Relaxed point defects in SiGeGa2Se2 (R3m)

Each is one defect in a periodic cell, named by the atoms that it adds and removes. Nearby atoms may have rearranged, and its site needn't be the most stable one. Unless it was free, the lattice is the bulk crystal's, which may come from another functional.

Si in place of one Ga atom (Ga63Ge32Se64Si33, charge +1), relaxed in r2SCAN+rVV10:
192
Lattice="-15.307 0 0 -7.6535 -13.2562 0 -7.6535 4.4187 22.2924" pbc="T T T"
Si -21.044 -9.947 1.164
Si -17.219 -9.943 1.161
Si -13.394 -9.942 1.162
Si -9.568 -9.948 1.164
Si -19.128 -6.632 1.166
Si -15.305 -6.629 1.161
Si -11.481 -6.631 1.166
Si -7.652 -6.621 1.157
Si -17.216 -3.315 1.164
Si -13.397 -3.316 1.163
Si -9.56 -3.318 1.156
Si -5.746 -3.319 1.158
Si -15.305 -0.002 1.167
Si -11.481 0.004 1.164
Si -7.652 0.002 1.167
Si -3.824 0.004 1.164
Ge -21.048 -12.154 2.003
Ge -17.221 -12.152 1.998
Ge -9.564 -12.155 2.003
Ge -13.391 -12.15 1.998
Ge -19.133 -8.843 1.997
Ge -15.308 -8.838 1.997
Ge -11.481 -8.842 1.997
Ge -7.654 -8.837 1.983
Ge -17.217 -5.524 1.998
Ge -13.394 -5.525 1.997
Ge -9.567 -5.524 1.994
Ge -5.736 -5.527 1.994
Ge -15.307 -2.211 2.002
Ge -11.48 -2.211 1.982
Ge -7.654 -2.21 1.994
Ge -3.829 -2.211 1.983
Ga -21.05 -12.156 4.426
Ga -17.224 -12.155 4.422
Ga -13.396 -12.154 4.423
Ga -9.568 -12.156 4.426
Ga -19.134 -8.843 4.422
Ga -15.309 -8.842 4.422
Ga -11.484 -8.843 4.422
Ga -7.655 -8.836 4.412
Ga -17.221 -5.528 4.422
Ga -13.396 -5.528 4.422
Ga -9.567 -5.527 4.42
Ga -5.743 -5.527 4.419
Ga -15.309 -2.214 4.425
Ga -11.478 -2.216 4.41
Ga -7.656 -2.216 4.42
Ga -3.833 -2.216 4.411
Se -19.136 -11.05 5.541
Se -15.31 -11.051 5.54
Se -11.481 -11.051 5.541
Se -22.962 -11.044 5.535
Se -21.05 -7.735 5.534
Se -17.222 -7.736 5.54
Se -13.395 -7.736 5.54
Se -9.568 -7.735 5.534
Se -19.138 -4.422 5.534
Se -15.308 -4.422 5.541
Se -11.479 -4.422 5.534
Se -7.654 -4.423 5.539
Se -17.228 -1.112 5.536
Se -13.39 -1.112 5.535
Se -9.568 -1.111 5.534
Se -5.743 -1.11 5.534
Se -22.959 -8.834 8.814
Se -19.134 -8.836 8.813
Se -15.306 -8.837 8.81
Se -11.477 -8.836 8.813
Se -21.045 -5.523 8.82
Se -17.219 -5.522 8.813
Se -13.39 -5.522 8.813
Se -9.564 -5.522 8.819
Se -19.135 -2.21 8.814
Se -15.305 -2.209 8.808
Se -11.476 -2.21 8.814
Se -7.652 -2.209 8.819
Se -17.219 1.106 8.808
Se -13.392 1.106 8.808
Se -9.565 1.103 8.815
Se -5.739 1.103 8.813
Ga -22.958 -11.045 9.932
Ga -19.132 -11.046 9.936
Ga -15.304 -11.045 9.937
Ga -11.478 -11.046 9.935
Ga -21.045 -7.733 9.943
Ga -17.218 -7.732 9.937
Ga -13.392 -7.732 9.937
Ga -9.564 -7.732 9.943
Ga -19.13 -4.417 9.943
Ga -15.304 -4.417 9.936
Ga -11.478 -4.417 9.943
Ga -7.65 -4.418 9.945
Ga -17.218 -1.104 9.932
Ga -13.391 -1.104 9.932
Ga -9.565 -1.105 9.943
Ga -5.737 -1.104 9.943
Ga -24.87 -7.732 12.38
Ga -21.043 -7.732 12.381
Ga -17.215 -7.73 12.374
Ga -13.391 -7.731 12.374
Ga -22.955 -4.416 12.382
Ga -19.127 -4.415 12.38
Ga -15.302 -4.418 12.371
Ga -11.477 -4.415 12.38
Ga -21.042 -1.101 12.38
Ga -17.215 -1.101 12.367
Ga -13.392 -1.101 12.368
Ga -9.565 -1.101 12.381
Ga -19.132 2.214 12.371
Ga -15.303 2.211 12.368
Ga -11.474 2.214 12.372
Ga -7.65 2.214 12.374
Se -22.957 -8.843 13.508
Se -19.128 -8.836 13.503
Se -15.304 -8.835 13.502
Se -11.479 -8.836 13.503
Se -21.041 -5.522 13.509
Se -17.214 -5.522 13.503
Se -13.392 -5.522 13.502
Se -9.564 -5.522 13.508
Se -19.123 -2.203 13.507
Se -15.304 -2.207 13.497
Se -11.485 -2.202 13.508
Se -7.65 -2.205 13.508
Se -17.217 1.107 13.496
Se -13.391 1.107 13.497
Se -9.563 1.11 13.503
Se -5.737 1.11 13.502
Se -24.864 -7.747 16.727
Se -21.049 -7.745 16.728
Se -17.211 -7.733 16.721
Se -13.394 -7.732 16.72
Se -22.954 -4.417 16.729
Se -19.117 -4.403 16.73
Se -15.3 -4.427 16.724
Se -11.483 -4.403 16.724
Se -21.024 -1.098 16.728
Se -9.579 -1.098 16.727
Se -19.139 2.219 16.723
Se -11.466 2.217 16.724
Se -7.65 2.215 16.721
Se -17.125 -1.051 16.826
Se -13.479 -1.049 16.826
Se -15.3 2.107 16.825
Ga -26.791 -6.629 17.844
Ga -19.12 -6.63 17.845
Ga -22.955 0.012 17.844
Ga -22.956 -6.626 17.853
Ga -15.302 -6.642 17.853
Ga -17.195 -3.365 17.884
Ga -13.401 -3.366 17.882
Ga -24.867 -3.309 17.851
Ga -21.04 -3.309 17.853
Ga -19.165 0.047 17.884
Si -15.302 0.004 17.87
Ga -11.438 0.045 17.885
Ga -21.058 3.326 17.85
Ga -17.269 3.329 17.883
Ga -13.332 3.33 17.885
Ga -9.548 3.326 17.853
Ge -26.78 -6.626 20.27
Ge -22.957 -6.621 20.277
Ge -19.133 -6.625 20.272
Ge -15.304 -6.63 20.278
Ge -24.868 -3.314 20.274
Ge -21.047 -3.313 20.277
Ge -17.224 -3.32 20.299
Ge -13.382 -3.322 20.296
Ge -22.956 -0.003 20.271
Ge -19.14 0.001 20.298
Ge -15.303 0 20.275
Ge -11.466 0.001 20.298
Ge -21.048 3.318 20.275
Ge -17.222 3.327 20.297
Ge -13.39 3.326 20.298
Ge -9.563 3.317 20.278
Si -26.795 -8.83 21.118
Si -22.96 -8.827 21.121
Si -19.124 -8.83 21.118
Si -15.306 -8.837 21.119
Si -24.872 -5.522 21.113
Si -21.043 -5.522 21.114
Si -17.219 -5.534 21.118
Si -13.389 -5.535 21.117
Si -22.959 -2.209 21.113
Si -19.138 -2.211 21.12
Si -15.303 -2.22 21.105
Si -11.471 -2.212 21.119
Si -21.054 1.111 21.116
Si -17.225 1.112 21.104
Si -13.382 1.111 21.106
Si -9.553 1.11 21.118

One interstitial Ge atom (Ga64Ge33Se64Si32, charge +2), relaxed in r2SCAN+rVV10:
193
Lattice="-15.307 0 0 -7.6535 -13.2562 0 -7.6535 4.4187 22.2924" pbc="T T T"
Si -21.045 -9.952 1.176
Si -17.22 -9.95 1.178
Si -13.393 -9.948 1.167
Si -9.565 -9.948 1.167
Si -19.132 -6.653 1.215
Si -15.304 -6.635 1.17
Si -11.478 -6.635 1.167
Si -7.65 -6.634 1.169
Si -17.205 -3.313 1.214
Si -13.391 -3.319 1.178
Si -9.567 -3.319 1.176
Si -5.754 -3.311 1.215
Si -15.305 -0.007 1.176
Si -11.478 -0.006 1.173
Si -7.654 -0.006 1.176
Si -3.825 -0.006 1.17
Ge -21.045 -12.161 2.006
Ge -17.22 -12.159 2.009
Ge -13.393 -12.157 1.999
Ge -9.565 -12.157 2.001
Ge -19.133 -8.863 2.03
Ge -15.306 -8.845 2
Ge -11.48 -8.845 1.996
Ge -7.652 -8.845 1.998
Ge -17.214 -5.535 2.015
Ge -13.39 -5.531 2
Ge -9.565 -5.531 1.998
Ge -5.742 -5.532 2.015
Ge -15.292 -2.209 2.029
Ge -11.479 -2.214 2.007
Ge -7.668 -2.207 2.03
Ge -3.826 -2.21 2.015
Ga -21.05 -12.164 4.431
Ga -17.221 -12.164 4.434
Ga -13.39 -12.163 4.423
Ga -9.572 -12.163 4.425
Ga -19.134 -8.858 4.45
Ga -15.305 -8.846 4.424
Ga -11.481 -8.849 4.421
Ga -7.656 -8.845 4.422
Ga -17.218 -5.538 4.439
Ga -13.395 -5.538 4.424
Ga -9.565 -5.538 4.423
Ga -5.744 -5.537 4.439
Ga -15.303 -2.218 4.449
Ga -11.482 -2.222 4.433
Ga -7.661 -2.216 4.45
Ga -3.828 -2.216 4.439
Se -22.965 -11.055 5.538
Se -15.302 -11.056 5.538
Se -11.48 -11.055 5.542
Se -13.391 -7.745 5.542
Se -9.568 -7.745 5.541
Se -19.133 -4.43 5.547
Se -11.479 -4.435 5.539
Se -19.135 -11.068 5.557
Se -21.051 -7.747 5.55
Se -17.216 -7.748 5.551
Se -15.303 -4.434 5.55
Se -7.657 -4.432 5.55
Se -17.221 -1.112 5.551
Se -13.388 -1.113 5.556
Se -9.574 -1.114 5.558
Se -5.74 -1.111 5.552
Se -22.958 -8.862 8.793
Se -15.295 -8.866 8.795
Se -11.471 -8.879 8.803
Se -19.127 -8.843 8.759
Se -21.039 -5.559 8.805
Se -17.209 -5.56 8.806
Se -13.392 -5.568 8.793
Se -9.555 -5.565 8.795
Se -15.321 -2.256 8.764
Se -11.471 -2.26 8.761
Se -7.623 -2.258 8.762
Se -19.127 -2.25 8.804
Se -17.219 1.067 8.796
Se -13.401 1.072 8.761
Se -9.55 1.076 8.762
Se -5.725 1.066 8.795
Ga -19.13 -11.057 9.827
Ga -13.401 -1.153 9.837
Ga -9.54 -1.151 9.835
Ga -22.957 -11.076 9.883
Ga -15.294 -11.08 9.883
Ga -11.472 -11.083 9.931
Ga -21.038 -7.768 9.919
Ga -17.212 -7.769 9.918
Ga -13.379 -7.772 9.927
Ga -9.564 -7.77 9.93
Ga -19.124 -4.457 9.931
Ga -15.297 -4.452 9.92
Ga -11.474 -4.463 9.885
Ga -7.644 -4.453 9.919
Ga -17.214 -1.144 9.919
Ga -5.73 -1.143 9.919
Ga -11.475 2.25 12.245
Ga -11.471 -4.564 12.323
Ga -13.436 -1.174 12.257
Ga -9.504 -1.173 12.255
Ga -15.4 2.229 12.32
Ga -7.536 2.23 12.321
Ga -24.866 -7.771 12.366
Ga -21.034 -7.758 12.356
Ga -17.207 -7.762 12.354
Ga -13.378 -7.772 12.362
Ga -22.945 -4.456 12.354
Ga -19.12 -4.453 12.363
Ga -15.299 -4.461 12.355
Ga -21.029 -1.145 12.354
Ga -17.211 -1.144 12.354
Ga -19.124 2.18 12.366
Se -11.472 -2.245 13.377
Se -13.387 1.075 13.364
Se -9.56 1.074 13.365
Se -22.948 -8.869 13.497
Se -19.123 -8.881 13.489
Se -15.296 -8.87 13.497
Se -11.471 -8.87 13.5
Se -21.038 -5.556 13.494
Se -17.209 -5.561 13.495
Se -13.386 -5.563 13.498
Se -9.552 -5.561 13.498
Se -19.121 -2.241 13.494
Se -15.286 -2.243 13.486
Se -7.653 -2.238 13.484
Se -17.218 1.066 13.499
Se -5.723 1.064 13.5
Ge -11.463 0.002 15.083
Se -24.873 -7.737 16.731
Se -21.045 -7.739 16.728
Se -17.218 -7.741 16.73
Se -13.39 -7.737 16.732
Se -22.961 -4.421 16.727
Se -19.13 -4.422 16.732
Se -15.3 -4.422 16.729
Se -11.475 -4.445 16.713
Se -21.047 -1.106 16.73
Se -17.214 -1.103 16.731
Se -19.131 2.209 16.731
Se -15.325 2.218 16.712
Se -7.63 2.217 16.713
Se -13.352 -1.087 16.858
Se -9.603 -1.084 16.867
Se -11.479 2.153 16.863
Ga -26.784 -6.656 17.865
Ga -22.963 -6.633 17.861
Ga -19.129 -6.628 17.862
Ga -15.297 -6.633 17.862
Ga -24.883 -3.411 17.885
Ga -13.373 -3.408 17.883
Ga -21.041 -3.318 17.861
Ga -17.218 -3.316 17.861
Ga -19.13 0.006 17.861
Ga -22.882 0.059 17.887
Ga -15.371 0.057 17.884
Ga -21.02 3.326 17.866
Ga -17.238 3.324 17.865
Ga -13.48 3.346 17.884
Ga -9.474 3.343 17.884
Ga -11.48 -0.009 18.129
Ge -26.786 -6.634 20.289
Ge -22.958 -6.629 20.286
Ge -19.133 -6.627 20.283
Ge -15.31 -6.631 20.286
Ge -24.873 -3.32 20.308
Ge -21.043 -3.321 20.282
Ge -17.224 -3.318 20.282
Ge -13.396 -3.326 20.306
Ge -22.957 -0.004 20.309
Ge -19.135 -0.004 20.286
Ge -15.31 -0.003 20.307
Ge -21.048 3.312 20.289
Ge -17.223 3.31 20.288
Ge -13.396 3.314 20.308
Ge -9.569 3.308 20.307
Ge -11.484 -0.007 20.495
Si -26.788 -8.842 21.125
Si -22.971 -8.837 21.127
Si -19.134 -8.833 21.12
Si -15.304 -8.839 21.126
Si -24.874 -5.537 21.129
Si -21.046 -5.528 21.12
Si -17.221 -5.526 21.12
Si -13.394 -5.541 21.128
Si -22.953 -2.219 21.119
Si -19.135 -2.213 21.119
Si -15.313 -2.218 21.119
Si -21.04 1.106 21.129
Si -17.229 1.105 21.127
Si -11.483 -2.254 21.176
Si -13.427 1.12 21.176
Si -9.538 1.114 21.176

Ge in place of one Ga atom (Ga63Ge33Se64Si32, charge +1), relaxed in r2SCAN+rVV10:
192
Lattice="-15.307 0 0 -7.6535 -13.2562 0 -7.6535 4.4187 22.2924" pbc="T T T"
Si -21.043 -9.945 1.163
Si -17.219 -9.942 1.161
Si -13.395 -9.94 1.161
Si -9.57 -9.945 1.163
Si -19.131 -6.63 1.163
Si -15.306 -6.629 1.161
Si -11.479 -6.63 1.163
Si -7.653 -6.626 1.164
Si -17.218 -3.317 1.162
Si -13.398 -3.317 1.162
Si -9.565 -3.314 1.165
Si -5.742 -3.315 1.165
Si -15.305 -0.002 1.156
Si -11.48 0.004 1.163
Si -7.652 0.002 1.164
Si -3.827 0.005 1.163
Ge -21.048 -12.154 1.996
Ge -17.218 -12.152 1.996
Ge -9.562 -12.156 1.994
Ge -13.393 -12.149 1.996
Ge -19.132 -8.841 1.996
Ge -15.307 -8.838 1.996
Ge -11.481 -8.84 1.995
Ge -7.653 -8.842 1.988
Ge -17.218 -5.526 1.996
Ge -13.391 -5.527 1.995
Ge -9.566 -5.525 1.992
Ge -5.738 -5.526 1.991
Ge -15.307 -2.21 1.994
Ge -11.483 -2.209 1.987
Ge -7.653 -2.21 1.993
Ge -3.824 -2.208 1.988
Ga -21.046 -12.154 4.419
Ga -17.222 -12.154 4.42
Ga -13.396 -12.154 4.42
Ga -9.571 -12.155 4.418
Ga -19.134 -8.842 4.42
Ga -15.309 -8.841 4.421
Ga -11.483 -8.842 4.42
Ga -7.655 -8.84 4.415
Ga -17.221 -5.527 4.42
Ga -13.396 -5.528 4.42
Ga -9.569 -5.527 4.418
Ga -5.741 -5.527 4.418
Ga -15.309 -2.216 4.418
Ga -11.482 -2.214 4.414
Ga -7.656 -2.212 4.419
Ga -3.831 -2.214 4.414
Se -19.135 -11.05 5.537
Se -15.309 -11.05 5.536
Se -11.482 -11.05 5.537
Se -22.962 -11.048 5.529
Se -21.051 -7.735 5.53
Se -17.223 -7.735 5.536
Se -13.395 -7.736 5.535
Se -9.567 -7.735 5.531
Se -19.137 -4.42 5.532
Se -15.308 -4.423 5.537
Se -11.48 -4.42 5.53
Se -7.654 -4.422 5.529
Se -17.225 -1.11 5.529
Se -13.394 -1.109 5.53
Se -9.57 -1.11 5.531
Se -5.742 -1.109 5.531
Se -22.96 -8.835 8.813
Se -19.134 -8.835 8.813
Se -15.306 -8.837 8.809
Se -11.479 -8.835 8.812
Se -21.045 -5.524 8.818
Se -17.222 -5.523 8.813
Se -13.39 -5.524 8.813
Se -9.566 -5.523 8.818
Se -19.135 -2.21 8.813
Se -15.306 -2.212 8.811
Se -11.477 -2.21 8.812
Se -7.653 -2.209 8.817
Se -17.222 1.106 8.812
Se -13.39 1.107 8.811
Se -9.564 1.103 8.813
Se -5.74 1.103 8.813
Ga -22.958 -11.046 9.932
Ga -19.129 -11.044 9.936
Ga -15.305 -11.045 9.937
Ga -11.481 -11.044 9.936
Ga -21.046 -7.733 9.941
Ga -17.218 -7.733 9.937
Ga -13.393 -7.733 9.937
Ga -9.565 -7.733 9.941
Ga -19.131 -4.417 9.941
Ga -15.305 -4.421 9.935
Ga -11.479 -4.417 9.941
Ga -7.651 -4.418 9.941
Ga -17.219 -1.104 9.932
Ga -13.392 -1.104 9.932
Ga -9.566 -1.104 9.941
Ga -5.737 -1.105 9.941
Ga -24.872 -7.731 12.377
Ga -21.045 -7.73 12.378
Ga -17.217 -7.73 12.371
Ga -13.393 -7.731 12.371
Ga -22.957 -4.416 12.376
Ga -19.13 -4.415 12.377
Ga -15.304 -4.42 12.369
Ga -11.478 -4.416 12.377
Ga -21.044 -1.102 12.377
Ga -17.22 -1.103 12.366
Ga -13.391 -1.103 12.365
Ga -9.565 -1.102 12.377
Ga -19.135 2.214 12.369
Ga -15.305 2.214 12.366
Ga -11.474 2.214 12.369
Ga -7.651 2.214 12.371
Se -22.959 -8.84 13.508
Se -19.13 -8.835 13.499
Se -15.305 -8.835 13.499
Se -11.48 -8.836 13.5
Se -21.044 -5.52 13.506
Se -17.217 -5.522 13.5
Se -13.393 -5.523 13.499
Se -9.564 -5.521 13.504
Se -19.127 -2.205 13.509
Se -15.306 -2.208 13.492
Se -11.484 -2.204 13.507
Se -7.651 -2.208 13.505
Se -17.219 1.106 13.492
Se -13.392 1.106 13.492
Se -9.564 1.109 13.499
Se -5.739 1.109 13.499
Se -24.86 -7.739 16.718
Se -21.049 -7.741 16.719
Se -17.218 -7.73 16.72
Se -13.387 -7.729 16.718
Se -22.953 -4.415 16.723
Se -19.122 -4.406 16.718
Se -15.301 -4.424 16.733
Se -11.482 -4.407 16.719
Se -21.027 -1.102 16.72
Se -9.571 -1.103 16.72
Se -19.131 2.216 16.732
Se -11.469 2.213 16.734
Se -7.648 2.209 16.719
Se -17.179 -1.082 16.775
Se -13.425 -1.082 16.781
Se -15.303 2.169 16.78
Ga -26.784 -6.628 17.842
Ga -22.954 -6.622 17.848
Ga -19.127 -6.625 17.842
Ga -24.867 -3.312 17.846
Ga -21.04 -3.311 17.847
Ga -22.954 0.006 17.843
Ga -21.057 3.326 17.848
Ga -15.302 -6.644 17.85
Ga -17.21 -3.356 17.869
Ga -13.392 -3.356 17.874
Ga -19.162 0.031 17.872
Ge -15.302 0.002 17.912
Ga -11.436 0.028 17.874
Ga -17.255 3.339 17.873
Ga -13.346 3.336 17.872
Ga -9.545 3.326 17.85
Ge -26.776 -6.624 20.27
Ge -22.957 -6.621 20.273
Ge -19.137 -6.621 20.27
Ge -15.303 -6.626 20.274
Ge -24.866 -3.314 20.27
Ge -21.045 -3.314 20.272
Ge -17.23 -3.325 20.285
Ge -13.376 -3.325 20.29
Ge -22.957 -0.007 20.271
Ge -19.147 -0.002 20.288
Ge -11.462 -0.004 20.29
Ge -21.044 3.315 20.272
Ge -17.222 3.334 20.288
Ge -13.39 3.337 20.287
Ge -9.567 3.316 20.275
Ge -15.305 0.001 20.382
Si -26.794 -8.829 21.116
Si -22.959 -8.826 21.117
Si -19.122 -8.827 21.116
Si -15.304 -8.838 21.107
Si -24.868 -5.521 21.114
Si -21.046 -5.52 21.114
Si -17.219 -5.535 21.116
Si -13.386 -5.537 21.117
Si -22.955 -2.214 21.114
Si -19.135 -2.212 21.116
Si -15.303 -2.247 21.111
Si -11.468 -2.214 21.117
Si -21.056 1.109 21.115
Si -17.248 1.125 21.112
Si -13.36 1.126 21.111
Si -9.551 1.108 21.116

One interstitial Ga atom (Ga65Ge32Se64Si32, charge +1), relaxed in r2SCAN+rVV10:
193
Lattice="-15.307 0 0 -7.6535 -13.2562 0 -7.6535 4.4187 22.2924" pbc="T T T"
Si -21.061 -9.939 1.149
Si -17.225 -3.301 1.147
Si -3.821 -0.002 1.148
Si -17.224 -9.941 1.152
Si -13.389 -9.939 1.151
Si -9.57 -9.942 1.163
Si -19.139 -6.618 1.152
Si -15.307 -6.617 1.151
Si -11.482 -6.627 1.169
Si -7.657 -6.624 1.167
Si -13.398 -3.313 1.163
Si -9.571 -3.312 1.166
Si -5.743 -3.312 1.163
Si -15.314 -0.003 1.15
Si -11.488 -0.006 1.151
Si -7.65 -0.007 1.153
Ge -21.055 -12.151 1.973
Ge -17.222 -12.158 1.961
Ge -13.388 -12.153 1.972
Ge -9.568 -12.153 1.995
Ge -19.144 -8.835 1.961
Ge -15.307 -8.833 1.96
Ge -11.482 -8.839 2
Ge -7.66 -8.835 1.998
Ge -17.223 -5.511 1.972
Ge -13.396 -5.522 1.999
Ge -9.57 -5.521 2.003
Ge -5.743 -5.522 1.999
Ge -15.312 -2.209 1.996
Ge -11.486 -2.209 1.998
Ge -7.657 -2.211 2
Ge -3.831 -2.207 1.996
Ga -21.122 -12.192 4.393
Ga -17.226 -12.196 4.373
Ga -13.326 -12.194 4.392
Ga -9.572 -12.159 4.422
Ga -19.178 -8.82 4.371
Ga -15.276 -8.82 4.371
Ga -11.482 -8.84 4.426
Ga -7.666 -8.839 4.424
Ga -13.398 -5.52 4.425
Ga -9.573 -5.525 4.429
Ga -5.749 -5.521 4.426
Ga -17.226 -5.442 4.392
Ga -15.319 -2.208 4.423
Ga -11.491 -2.216 4.424
Ga -7.657 -2.216 4.427
Ga -3.828 -2.208 4.425
Se -22.97 -11.051 5.55
Se -19.157 -11.059 5.475
Se -15.289 -11.061 5.468
Se -21.05 -7.737 5.549
Se -17.226 -7.709 5.464
Se -13.403 -7.736 5.549
Se -9.574 -1.102 5.549
Se -11.478 -11.053 5.551
Se -9.573 -7.735 5.554
Se -19.139 -4.414 5.552
Se -15.313 -4.412 5.551
Se -11.487 -4.419 5.554
Se -7.658 -4.42 5.556
Se -17.226 -1.106 5.555
Se -13.405 -1.108 5.55
Se -5.741 -1.108 5.552
Ga -17.223 -9.939 7.235
Se -22.963 -8.834 8.88
Se -11.474 -8.836 8.879
Se -21.05 -5.522 8.877
Se -17.218 -5.526 8.882
Se -13.385 -5.523 8.881
Se -9.563 -5.524 8.882
Se -19.133 -2.213 8.879
Se -15.3 -2.213 8.879
Se -11.477 -2.218 8.879
Se -7.65 -2.214 8.877
Se -17.218 1.108 8.878
Se -13.391 1.104 8.88
Se -5.739 1.106 8.88
Se -19.159 -8.825 8.986
Se -15.286 -8.827 8.98
Se -9.567 1.076 8.986
Ga -22.96 -11.046 10.013
Ga -11.472 -11.046 10.013
Ga -9.564 -7.731 10.012
Ga -19.134 -4.418 10.013
Ga -15.298 -4.418 10.014
Ga -11.472 -4.423 10.014
Ga -7.651 -4.419 10.011
Ga -17.215 -1.105 10.006
Ga -13.388 -1.11 10.013
Ga -5.735 -1.109 10.012
Ga -19.177 -11.074 10.081
Ga -15.259 -11.074 10.081
Ga -21.123 -7.688 10.06
Ga -17.219 -7.681 10.081
Ga -13.316 -7.692 10.056
Ga -9.564 -1.194 10.057
Ga -24.87 -7.731 12.447
Ga -22.96 -4.418 12.448
Ga -19.129 -4.417 12.449
Ga -15.302 -4.42 12.449
Ga -11.473 -4.42 12.449
Ga -21.044 -1.105 12.447
Ga -17.216 -1.105 12.439
Ga -13.389 -1.107 12.449
Ga -19.125 2.209 12.448
Ga -15.302 2.21 12.449
Ga -21.067 -7.72 12.49
Ga -17.22 -7.714 12.505
Ga -13.374 -7.725 12.488
Ga -9.558 -1.123 12.487
Ga -11.494 2.208 12.504
Ga -7.635 2.2 12.504
Se -22.974 -8.845 13.593
Se -19.144 -8.827 13.598
Se -15.298 -8.834 13.596
Se -11.464 -8.844 13.589
Se -21.046 -5.506 13.59
Se -17.219 -5.502 13.6
Se -13.389 -5.51 13.59
Se -9.563 -5.525 13.578
Se -19.13 -2.207 13.569
Se -15.307 -2.209 13.568
Se -11.485 -2.216 13.588
Se -7.638 -2.217 13.593
Se -17.214 1.101 13.569
Se -13.407 1.093 13.597
Se -9.568 1.097 13.594
Se -5.718 1.095 13.596
Se -24.875 -7.727 16.742
Se -21.049 -7.728 16.739
Se -17.222 -7.725 16.726
Se -13.396 -7.728 16.739
Se -22.963 -4.414 16.742
Se -19.135 -4.412 16.738
Se -15.31 -4.413 16.739
Se -11.482 -4.416 16.742
Se -21.046 -1.101 16.739
Se -17.222 -1.099 16.739
Se -13.397 -1.1 16.739
Se -9.568 -1.099 16.74
Se -19.134 2.212 16.739
Se -15.31 2.212 16.739
Se -11.484 2.213 16.727
Se -7.653 2.213 16.728
Ga -9.568 3.32 17.839
Ga -26.789 -6.624 17.858
Ga -22.96 -6.623 17.858
Ga -19.131 -6.623 17.851
Ga -15.311 -6.623 17.852
Ga -24.875 -3.307 17.857
Ga -21.047 -3.309 17.857
Ga -17.221 -3.308 17.858
Ga -13.395 -3.308 17.855
Ga -22.958 0.008 17.852
Ga -19.133 0.005 17.86
Ga -15.308 0.005 17.859
Ga -11.483 0.008 17.852
Ga -21.049 3.317 17.851
Ga -17.221 3.319 17.856
Ga -13.393 3.317 17.851
Ge -26.792 -6.625 20.281
Ge -22.96 -6.625 20.281
Ge -19.132 -6.626 20.274
Ge -15.314 -6.626 20.275
Ge -24.877 -3.308 20.279
Ge -21.048 -3.308 20.28
Ge -17.224 -3.31 20.282
Ge -13.399 -3.307 20.279
Ge -22.962 0.009 20.275
Ge -19.136 0.004 20.285
Ge -15.309 0.004 20.284
Ge -11.483 0.009 20.275
Ge -21.052 3.316 20.274
Ge -17.222 3.316 20.279
Ge -13.392 3.316 20.274
Ge -9.568 3.321 20.258
Si -26.793 -8.838 21.106
Si -22.959 -8.838 21.107
Si -19.131 -8.837 21.102
Si -15.314 -8.837 21.104
Si -24.877 -5.52 21.106
Si -21.044 -5.521 21.106
Si -17.224 -5.521 21.114
Si -13.402 -5.52 21.104
Si -22.963 -2.2 21.106
Si -19.136 -2.206 21.12
Si -15.312 -2.206 21.118
Si -11.484 -2.2 21.106
Si -21.05 1.108 21.114
Si -17.223 1.108 21.117
Si -13.396 1.109 21.114
Si -9.569 1.117 21.101
